Relaxed structures from a DFT study of iPr-amd adsorbed on Ni/Si-terminated NiSi(111)

They can include metastable forms and reference structures, such as a clean host or a free molecule. Learned potentials proposed many of the starting structures, and made any amorphous part.

A slab (C8H17N2Ni56Si64), relaxed in rev-vdW-DF2 with the first 68 atoms held:
147
Lattice="12.7812 0 0 -2.3901 12.0786 0 0 0 25" pbc="T T F"
Si 12.391 1.375 6
Si 5.402 4.395 6
Si 11.195 7.415 6
Si 4.207 10.434 6
Ni 7.761 0.351 6.214
Ni 0.773 3.371 6.214
Ni 6.566 6.391 6.214
Ni -0.422 9.41 6.214
Si 2.795 2.331 6.349
Si 8.588 5.351 6.349
Si 1.6 8.37 6.349
Si 7.393 11.39 6.349
Si 8.068 2.721 6.425
Si 1.08 5.741 6.425
Si 6.873 8.76 6.425
Si -0.115 11.78 6.425
Ni 10.09 1.681 6.56
Ni 3.102 4.701 6.56
Ni 8.895 7.721 6.56
Ni 1.907 10.74 6.56
Si 5.46 0.657 6.774
Si 11.253 3.677 6.774
Si 4.265 6.697 6.774
Si 10.058 9.716 6.774
Ni 4.741 2.824 7.511
Ni 10.534 5.844 7.511
Ni 3.546 8.863 7.511
Ni 9.339 11.883 7.511
Ni 1.213 1.257 7.78
Ni 7.007 4.277 7.78
Ni 0.018 7.296 7.78
Ni 5.811 10.316 7.78
Si 7.483 0.404 8.517
Si 0.494 3.424 8.517
Si 6.288 6.443 8.517
Si -0.701 9.463 8.517
Ni 8.646 2.4 8.731
Ni 1.658 5.42 8.731
Ni 7.451 8.439 8.731
Ni 0.463 11.459 8.731
Si 10.668 1.36 8.866
Si 3.16 1.75 8.942
Si 3.68 4.379 8.866
Si 8.953 4.77 8.942
Si 9.473 7.399 8.866
Si 1.965 7.789 8.942
Si 2.485 10.419 8.866
Si 7.758 10.809 8.942
Ni 5.182 0.71 9.077
Ni 10.975 3.73 9.077
Ni 3.987 6.749 9.077
Ni 9.78 9.769 9.077
Si 6.345 2.706 9.291
Si -0.643 5.725 9.291
Si 5.15 8.745 9.291
Si -1.838 11.765 9.291
Ni -0.167 1.853 10.028
Ni 5.627 4.873 10.028
Ni -1.362 7.892 10.028
Ni 4.432 10.912 10.028
Ni 9.087 0.286 10.296
Ni 2.099 3.305 10.296
Ni 7.892 6.325 10.296
Ni 0.903 9.345 10.296
Si 8.368 2.453 11.033
Si 1.38 5.472 11.033
Si 7.173 8.492 11.033
Si 0.185 11.512 11.033
Ni 3.728 1.422 11.237
Ni 9.523 4.464 11.243
Ni 2.54 7.462 11.217
Ni 8.327 10.48 11.221
Si 5.733 0.342 11.418
Si 11.53 3.386 11.412
Si 4.031 3.788 11.448
Si 4.53 6.4 11.41
Si 10.354 9.434 11.408
Si 11.013 0.776 11.494
Si 9.832 6.827 11.47
Si 2.854 9.801 11.502
Ni 6.049 2.715 11.559
Ni -0.937 5.772 11.584
Ni 4.886 8.758 11.587
Ni -2.132 11.803 11.572
Si 7.245 4.716 11.744
Si 1.437 1.724 11.791
Si 0.261 7.763 11.793
Si 6.039 10.792 11.77
Ni 7.676 0.89 12.526
Ni 0.68 3.913 12.538
Ni 6.432 6.894 12.602
Ni -0.489 9.948 12.556
Ni 8.727 8.397 12.818
Ni 9.938 2.355 12.859
Ni 2.955 5.313 12.856
Ni 1.766 11.348 12.856
Si 3.381 1.303 13.639
Si 9.21 4.432 13.639
Si 2.251 7.372 13.62
Si 7.995 10.452 13.612
Ni 11.494 0.472 13.723
Ni 4.493 3.41 13.664
Ni 10.272 6.526 13.719
Ni 3.429 9.454 13.73
Si 6.4 2.273 13.947
Ni 6.873 4.524 13.9
Si -1.755 11.399 13.939
Ni 1.027 1.599 13.982
Si 11.885 2.857 14.031
Si -0.559 5.388 13.95
Si 4.896 5.699 14.046
Ni -0.143 7.658 13.975
Si 5.595 8.531 14.015
Si 10.688 8.879 13.992
Ni 5.673 10.773 13.955
Si 3.698 11.871 14.035
Si 9.282 0.58 14.246
Si 2.284 3.49 14.194
Si 8.045 6.66 14.238
Si 1.174 9.523 14.221
N 4.996 6.447 15.639
C 5.971 7.57 15.729
N 7.375 7.097 15.789
H 2.367 5.491 16.155
H 4.352 3.786 16.44
H 9.704 5.629 16.5
H 2.587 7.166 16.721
H 4.574 8.871 16.746
H 6.235 9.492 16.679
H 8.211 4.712 16.837
H 9.748 8.145 16.814
C 5.633 8.583 16.827
C 4.382 5.93 16.888
C 2.863 6.118 16.915
C 8.013 6.874 17.107
H 5.871 4.357 17.167
C 4.777 4.479 17.183
C 8.819 5.574 17.153
C 8.896 8.062 17.508
H 8.342 9.01 17.48
H 4.795 6.541 17.704
H 7.199 6.77 17.844
H 2.462 5.828 17.898
H 5.815 8.223 17.851
H 4.404 4.183 18.176
H 9.174 5.395 18.179
H 9.297 7.922 18.524

A slab (C8H17N2Ni56Si64), relaxed in rev-vdW-DF2 with the first 68 atoms held:
147
Lattice="12.7812 0 0 -2.3901 12.0786 0 0 0 25" pbc="T T F"
Si 12.391 1.375 6
Si 5.402 4.395 6
Si 11.195 7.415 6
Si 4.207 10.434 6
Ni 7.761 0.351 6.214
Ni 0.773 3.371 6.214
Ni 6.566 6.391 6.214
Ni -0.422 9.41 6.214
Si 2.795 2.331 6.349
Si 8.588 5.351 6.349
Si 1.6 8.37 6.349
Si 7.393 11.39 6.349
Si 8.068 2.721 6.425
Si 1.08 5.741 6.425
Si 6.873 8.76 6.425
Si -0.115 11.78 6.425
Ni 10.09 1.681 6.56
Ni 3.102 4.701 6.56
Ni 8.895 7.721 6.56
Ni 1.907 10.74 6.56
Si 5.46 0.657 6.774
Si 11.253 3.677 6.774
Si 4.265 6.697 6.774
Si 10.058 9.716 6.774
Ni 4.741 2.824 7.511
Ni 10.534 5.844 7.511
Ni 3.546 8.863 7.511
Ni 9.339 11.883 7.511
Ni 1.213 1.257 7.78
Ni 7.007 4.277 7.78
Ni 0.018 7.296 7.78
Ni 5.811 10.316 7.78
Si 7.483 0.404 8.517
Si 0.494 3.424 8.517
Si 6.288 6.443 8.517
Si -0.701 9.463 8.517
Ni 8.646 2.4 8.731
Ni 1.658 5.42 8.731
Ni 7.451 8.439 8.731
Ni 0.463 11.459 8.731
Si 10.668 1.36 8.866
Si 3.16 1.75 8.942
Si 3.68 4.379 8.866
Si 8.953 4.77 8.942
Si 9.473 7.399 8.866
Si 1.965 7.789 8.942
Si 2.485 10.419 8.866
Si 7.758 10.809 8.942
Ni 5.182 0.71 9.077
Ni 10.975 3.73 9.077
Ni 3.987 6.749 9.077
Ni 9.78 9.769 9.077
Si 6.345 2.706 9.291
Si -0.643 5.725 9.291
Si 5.15 8.745 9.291
Si -1.838 11.765 9.291
Ni -0.167 1.853 10.028
Ni 5.627 4.873 10.028
Ni -1.362 7.892 10.028
Ni 4.432 10.912 10.028
Ni 9.087 0.286 10.296
Ni 2.099 3.305 10.296
Ni 7.892 6.325 10.296
Ni 0.903 9.345 10.296
Si 8.368 2.453 11.033
Si 1.38 5.472 11.033
Si 7.173 8.492 11.033
Si 0.185 11.512 11.033
Ni 3.728 1.421 11.222
Ni 9.521 4.44 11.237
Ni 2.537 7.484 11.246
Ni 8.333 10.482 11.22
Si 5.753 0.375 11.406
Si 11.528 3.362 11.419
Si 4.544 6.407 11.412
Si 9.825 6.804 11.444
Si 10.328 9.426 11.405
Si 11.037 0.744 11.499
Si 4.026 3.795 11.494
Si 2.842 9.846 11.473
Ni 6.051 2.744 11.571
Ni -0.935 5.735 11.563
Ni 4.855 8.791 11.584
Ni -2.102 11.781 11.589
Si 0.26 7.734 11.742
Si 1.44 1.734 11.774
Si 7.229 4.745 11.794
Si 6.053 10.783 11.792
Ni 0.687 3.91 12.53
Ni 6.474 6.932 12.542
Ni 7.693 0.89 12.555
Ni -0.542 9.918 12.593
Ni 8.745 8.326 12.849
Ni 1.736 11.413 12.824
Ni 9.947 2.29 12.854
Ni 2.95 5.373 12.857
Si 3.397 1.391 13.615
Si 9.171 4.326 13.637
Si 2.231 7.449 13.647
Si 8.03 10.381 13.623
Ni 11.61 0.389 13.725
Ni 4.506 3.491 13.724
Ni 10.287 6.425 13.657
Ni 3.276 9.544 13.724
Si 6.432 2.346 13.938
Ni -0.102 7.52 13.898
Ni 1.075 1.712 13.961
Si 11.879 2.803 14.036
Ni 6.822 4.626 13.986
Si -0.604 5.276 13.963
Si 4.896 5.877 14.026
Si 5.228 8.409 13.951
Si 10.719 8.711 13.967
Ni 5.645 10.678 13.975
Si -1.388 11.552 14.026
Si 3.699 11.901 13.978
Si 9.357 0.463 14.216
Si 2.295 3.597 14.245
Si 8.084 6.52 14.216
Si 1.044 9.664 14.246
N 10.75 9.455 15.556
C -1.053 10.553 15.739
N 0.356 10.084 15.799
H 9.463 7.969 16.112
H 2.711 8.699 16.518
H 8.314 10.194 16.51
C 9.986 8.792 16.638
H 2.838 11.22 16.587
H 10.361 11.926 16.687
H 1.677 0.287 16.865
C -1.415 11.52 16.864
H 3.845 0.121 17.132
H 1.243 7.857 17.086
C 1.082 10.036 17.09
H -1.16 7.467 17.187
C 1.881 8.739 17.241
C 8.875 9.637 17.275
C 1.992 11.254 17.292
C 10.883 8.118 17.678
H 8.167 8.966 17.787
H 0.321 10.04 17.884
H -1.403 11.058 17.862
H 9.252 10.352 18.018
H 2.317 8.686 18.25
H -1.36 8.85 18.298
H 2.406 11.258 18.312
H 10.269 7.501 18.352

A slab (C8H17N2Ni56Si64), relaxed in rev-vdW-DF2 with the first 68 atoms held:
147
Lattice="12.7812 0 0 -2.3901 12.0786 0 0 0 25" pbc="T T F"
Si 12.391 1.375 6
Si 5.402 4.395 6
Si 11.195 7.415 6
Si 4.207 10.434 6
Ni 7.761 0.351 6.214
Ni 0.773 3.371 6.214
Ni 6.566 6.391 6.214
Ni -0.422 9.41 6.214
Si 2.795 2.331 6.349
Si 8.588 5.351 6.349
Si 1.6 8.37 6.349
Si 7.393 11.39 6.349
Si 8.068 2.721 6.425
Si 1.08 5.741 6.425
Si 6.873 8.76 6.425
Si -0.115 11.78 6.425
Ni 10.09 1.681 6.56
Ni 3.102 4.701 6.56
Ni 8.895 7.721 6.56
Ni 1.907 10.74 6.56
Si 5.46 0.657 6.774
Si 11.253 3.677 6.774
Si 4.265 6.697 6.774
Si 10.058 9.716 6.774
Ni 4.741 2.824 7.511
Ni 10.534 5.844 7.511
Ni 3.546 8.863 7.511
Ni 9.339 11.883 7.511
Ni 1.213 1.257 7.78
Ni 7.007 4.277 7.78
Ni 0.018 7.296 7.78
Ni 5.811 10.316 7.78
Si 7.483 0.404 8.517
Si 0.494 3.424 8.517
Si 6.288 6.443 8.517
Si -0.701 9.463 8.517
Ni 8.646 2.4 8.731
Ni 1.658 5.42 8.731
Ni 7.451 8.439 8.731
Ni 0.463 11.459 8.731
Si 10.668 1.36 8.866
Si 3.16 1.75 8.942
Si 3.68 4.379 8.866
Si 8.953 4.77 8.942
Si 9.473 7.399 8.866
Si 1.965 7.789 8.942
Si 2.485 10.419 8.866
Si 7.758 10.809 8.942
Ni 5.182 0.71 9.077
Ni 10.975 3.73 9.077
Ni 3.987 6.749 9.077
Ni 9.78 9.769 9.077
Si 6.345 2.706 9.291
Si -0.643 5.725 9.291
Si 5.15 8.745 9.291
Si -1.838 11.765 9.291
Ni -0.167 1.853 10.028
Ni 5.627 4.873 10.028
Ni -1.362 7.892 10.028
Ni 4.432 10.912 10.028
Ni 9.087 0.286 10.296
Ni 2.099 3.305 10.296
Ni 7.892 6.325 10.296
Ni 0.903 9.345 10.296
Si 8.368 2.453 11.033
Si 1.38 5.472 11.033
Si 7.173 8.492 11.033
Si 0.185 11.512 11.033
Ni 3.722 1.427 11.229
Ni 9.539 4.468 11.246
Ni 2.527 7.458 11.219
Ni 8.315 10.481 11.231
Si 5.727 0.356 11.414
Si 11.544 3.388 11.414
Si 4.527 6.405 11.402
Si 10.328 9.423 11.412
Si 11.018 0.77 11.484
Si 4.018 3.803 11.489
Si 9.832 6.83 11.481
Ni 4.836 8.773 11.525
Si 2.826 9.823 11.499
Ni 6.053 2.739 11.587
Ni -0.936 5.771 11.591
Ni -2.131 11.8 11.573
Si 7.263 4.709 11.704
Si 1.433 1.73 11.791
Si 0.251 7.766 11.795
Si 6.026 10.778 11.799
Ni 7.676 0.874 12.527
Ni 0.694 3.922 12.546
Ni -0.502 9.942 12.535
Ni 6.42 6.93 12.617
Ni 9.948 2.337 12.847
Ni 3.015 5.373 12.935
Ni 8.717 8.359 12.859
Ni 1.737 11.364 12.862
Si 3.388 1.336 13.63
Si 2.227 7.414 13.616
Si 8.005 10.433 13.629
Ni 11.51 0.458 13.714
Ni 4.493 3.437 13.711
Si 9.205 4.374 13.656
Ni 10.219 6.481 13.739
Ni 3.335 9.51 13.74
Ni 6.874 4.422 13.834
Si 5.392 8.586 13.789
Si -1.731 11.394 13.94
Ni 1.041 1.599 13.984
Si 6.334 2.213 13.973
Si 11.896 2.839 14.03
Si -0.603 5.358 13.964
Ni -0.165 7.627 13.979
Si 10.688 8.872 13.976
Ni 5.671 10.782 14.018
Si 3.68 11.868 14.022
Si 5.031 5.726 14.095
Si 9.305 0.575 14.233
Si 2.283 3.509 14.222
Si 7.937 6.498 14.222
Si 1.082 9.543 14.266
H 3.185 5.683 15.758
N 5.144 6.243 15.894
H 9.409 7.402 15.91
N 7.446 6.845 15.962
C 6.234 6.691 16.547
C 3.843 5.959 16.599
H 3.32 8.078 16.647
H 7.986 9.393 16.608
C 8.657 7.324 16.719
H 4.355 3.873 16.913
H 9.352 5.311 17.124
H 2.067 6.979 17.249
C 3.152 7.168 17.242
C 8.56 8.743 17.287
H 9.578 9.157 17.358
C 3.907 4.706 17.476
H 2.881 4.414 17.749
C 9.243 6.267 17.657
H 10.247 6.594 17.968
C 6.082 7.119 17.981
H 5.756 8.171 18.008
H 3.461 7.358 18.278
H 8.111 8.797 18.287
H 4.474 4.839 18.408
H 5.335 6.522 18.503
H 7.019 7.041 18.528
H 8.653 6.088 18.566

A slab (C8H17N2Ni56Si64), relaxed in rev-vdW-DF2 with the first 68 atoms held:
147
Lattice="12.7812 0 0 -2.3901 12.0786 0 0 0 25" pbc="T T F"
Si 12.391 1.375 6
Si 5.402 4.395 6
Si 11.195 7.415 6
Si 4.207 10.434 6
Ni 7.761 0.351 6.214
Ni 0.773 3.371 6.214
Ni 6.566 6.391 6.214
Ni -0.422 9.41 6.214
Si 2.795 2.331 6.349
Si 8.588 5.351 6.349
Si 1.6 8.37 6.349
Si 7.393 11.39 6.349
Si 8.068 2.721 6.425
Si 1.08 5.741 6.425
Si 6.873 8.76 6.425
Si -0.115 11.78 6.425
Ni 10.09 1.681 6.56
Ni 3.102 4.701 6.56
Ni 8.895 7.721 6.56
Ni 1.907 10.74 6.56
Si 5.46 0.657 6.774
Si 11.253 3.677 6.774
Si 4.265 6.697 6.774
Si 10.058 9.716 6.774
Ni 4.741 2.824 7.511
Ni 10.534 5.844 7.511
Ni 3.546 8.863 7.511
Ni 9.339 11.883 7.511
Ni 1.213 1.257 7.78
Ni 7.007 4.277 7.78
Ni 0.018 7.296 7.78
Ni 5.811 10.316 7.78
Si 7.483 0.404 8.517
Si 0.494 3.424 8.517
Si 6.288 6.443 8.517
Si -0.701 9.463 8.517
Ni 8.646 2.4 8.731
Ni 1.658 5.42 8.731
Ni 7.451 8.439 8.731
Ni 0.463 11.459 8.731
Si 10.668 1.36 8.866
Si 3.16 1.75 8.942
Si 3.68 4.379 8.866
Si 8.953 4.77 8.942
Si 9.473 7.399 8.866
Si 1.965 7.789 8.942
Si 2.485 10.419 8.866
Si 7.758 10.809 8.942
Ni 5.182 0.71 9.077
Ni 10.975 3.73 9.077
Ni 3.987 6.749 9.077
Ni 9.78 9.769 9.077
Si 6.345 2.706 9.291
Si -0.643 5.725 9.291
Si 5.15 8.745 9.291
Si -1.838 11.765 9.291
Ni -0.167 1.853 10.028
Ni 5.627 4.873 10.028
Ni -1.362 7.892 10.028
Ni 4.432 10.912 10.028
Ni 9.087 0.286 10.296
Ni 2.099 3.305 10.296
Ni 7.892 6.325 10.296
Ni 0.903 9.345 10.296
Si 8.368 2.453 11.033
Si 1.38 5.472 11.033
Si 7.173 8.492 11.033
Si 0.185 11.512 11.033
Ni 9.528 4.441 11.222
Ni 2.531 7.461 11.217
Ni 8.323 10.484 11.23
Ni 3.705 1.441 11.261
Si 5.728 0.368 11.418
Si 11.014 0.781 11.448
Si 11.555 3.397 11.396
Si 4.557 6.419 11.402
Si 10.331 9.406 11.414
Si 4.034 3.808 11.46
Si 9.825 6.804 11.494
Si 2.824 9.837 11.502
Ni -2.152 11.779 11.529
Ni 6.051 2.746 11.579
Ni -0.926 5.76 11.582
Ni 4.852 8.79 11.573
Si 7.241 4.745 11.788
Si 0.244 7.766 11.798
Si 6.037 10.784 11.793
Si 1.41 1.717 11.867
Ni 7.678 0.886 12.537
Ni 6.504 6.933 12.529
Ni -0.499 9.95 12.526
Ni 0.693 3.936 12.619
Ni 9.921 2.321 12.831
Ni 2.96 5.38 12.833
Ni 8.738 8.367 12.856
Ni 1.742 11.411 12.875
Si 3.436 1.423 13.647
Si 9.222 4.395 13.618
Si 2.21 7.434 13.601
Si 8.009 10.417 13.631
Ni 11.501 0.447 13.654
Ni 4.529 3.506 13.689
Ni 10.305 6.511 13.728
Ni 3.312 9.535 13.731
Si -1.692 11.453 13.832
Si 6.441 2.343 13.947
Si 11.852 2.847 13.924
Si 5.241 8.383 13.939
Ni 6.865 4.624 13.98
Si -0.536 5.415 13.967
Si 4.94 5.871 13.973
Ni -0.148 7.687 13.995
Si 10.686 8.898 14.012
Ni 5.648 10.668 13.985
Si 3.711 11.907 14.033
Si 9.282 0.504 14.239
Ni 1.097 1.723 14.157
Si 2.331 3.669 14.279
Si 8.082 6.554 14.256
Si 1.091 9.597 14.267
H 2.991 5.748 15.74
H 12.405 0.39 15.977
N 2.084 3.954 16.05
N 0.889 1.978 16.133
C 2.693 5.182 16.639
C 0.093 0.926 16.819
C 1.406 3.01 16.768
H 4.652 4.254 16.83
H 0.759 6.173 16.822
H -0.642 11.601 16.81
H 11.172 2.246 17.142
C 3.993 4.919 17.407
C 1.711 6.103 17.37
H 2.143 7.115 17.405
C -1.408 11.97 17.511
H 4.522 5.874 17.55
H 10.957 0.585 17.726
C 11.681 1.412 17.65
H -2.019 11.111 17.827
C 1.266 3.186 18.258
H 1.499 0.283 18.399
H 3.836 4.478 18.401
H 1.508 5.796 18.404
H 0.355 3.758 18.489
H 11.931 1.724 18.671
H 2.118 3.724 18.675
H 1.197 2.219 18.76
